Relaxed structures from a DFT study of the aqueous cleavage of the Si-H bond of Si(SiH3)3-H (a cluster model of silicon) by NH2O⁻; 3 further explicit waters

They can include metastable forms and fragments. Learned potentials proposed many of the starting structures.

The reactants' complex (18 H, 1 N, 4 O and 4 Si atoms, charge -1, singlet), relaxed in B3LYP-D4 in a continuum of water:
27
pbc="F F F"
Si -0.237 0.899 2.72
Si -0.759 2.04 0.738
Si 1.167 2.423 -0.522
Si -2.396 0.916 -0.491
H -1.335 3.35 1.188
O 0.382 -0.356 -0.508
N 0.455 -0.771 -1.874
O 0.446 -3.484 -1.574
O 2.721 -1.122 0.356
O -0.613 -2.329 0.842
H 0.863 -0.079 2.542
H -1.423 0.175 3.256
H 0.193 1.876 3.76
H 1.016 2.035 -1.947
H 1.476 3.889 -0.539
H 2.368 1.772 0.057
H -2.02 0.757 -1.92
H -2.71 -0.422 0.072
H -3.677 1.685 -0.484
H -0.352 -0.363 -2.359
H 1.266 -0.301 -2.293
H 0.044 -3.424 -0.685
H 0.492 -2.508 -1.824
H 1.807 -0.805 0.045
H 2.673 -2.087 0.299
H -1.577 -2.241 0.834
H -0.268 -1.524 0.31

The products' complex (18 H, 1 N, 4 O and 4 Si atoms, charge -1, singlet), relaxed in B3LYP-D4 in a continuum of water:
27
pbc="F F F"
Si 2.225 -1.272 -1.04
Si 0.468 0.089 0.077
Si 1.807 0.395 1.986
Si -0.901 -1.836 0.226
H -0.805 -1.36 3.91
O -0.986 1.083 0.643
N -0.83 2.511 0.514
O -2.953 0.674 -1.299
O 0.696 1.202 -1.22
O -0.932 0.451 -3.307
H 1.862 -1.69 -2.438
H 2.623 -2.561 -0.38
H 3.531 -0.55 -1.221
H 3.091 1.085 1.654
H 1.198 1.181 3.101
H 2.19 -0.93 2.556
H -0.119 -2.906 0.914
H -2.218 -1.758 0.926
H -1.194 -2.367 -1.14
H -0.523 2.854 1.431
H -1.778 2.877 0.387
H -2.366 0.577 -2.079
H -2.319 0.786 -0.554
H -0.266 0.705 -2.622
H 0.246 2.041 -0.955
H -1.007 -0.803 3.433
H -0.739 -0.479 -3.504

An intermediate (18 H, 1 N, 4 O and 4 Si atoms, charge -1, singlet), relaxed in B3LYP-D4 in a continuum of water:
27
pbc="F F F"
Si 3.241 0.949 -1.485
Si 0.961 0.359 -0.657
Si 1.488 1.272 1.443
Si 1.451 -1.916 -0.963
H 0.38 1.124 -1.812
O -0.829 0.056 -0.049
N -1.786 -0.336 -1.03
O -4.246 -0.158 0.209
O -2.422 1.756 1.409
O -1.171 -1.706 1.982
H 3.644 2.385 -1.283
H 4.413 0.185 -0.934
H 3.366 0.76 -2.972
H 2.808 0.729 1.875
H 0.533 1.042 2.566
H 1.659 2.75 1.328
H 0.289 -2.846 -0.834
H 2.449 -2.332 0.064
H 2.07 -2.192 -2.291
H -1.682 0.307 -1.826
H -1.509 -1.261 -1.383
H -4.314 -0.923 0.799
H -3.378 -0.287 -0.28
H -1.74 1.229 0.926
H -3.239 1.269 1.188
H -1.4 -1.17 2.755
H -1.034 -1.045 1.255

A reactant or product on its own (11 H, 1 N, 1 O and 4 Si atoms, singlet), relaxed in B3LYP-D4 in a continuum of water:
17
pbc="F F F"
N -1.868 0.286 -1.718
O -0.774 1.065 -1.175
Si 0.087 0.182 -0.015
Si 1.799 1.647 0.653
Si 0.998 -1.775 -0.952
Si -1.285 -0.366 1.818
H -2.698 0.867 -1.559
H -1.712 0.299 -2.731
H 2.62 0.972 1.694
H 1.237 2.898 1.227
H 2.678 2 -0.493
H 1.981 -2.352 0.005
H 1.702 -1.464 -2.225
H -0.044 -2.799 -1.225
H -0.434 -0.929 2.9
H -1.973 0.846 2.338
H -2.314 -1.376 1.459
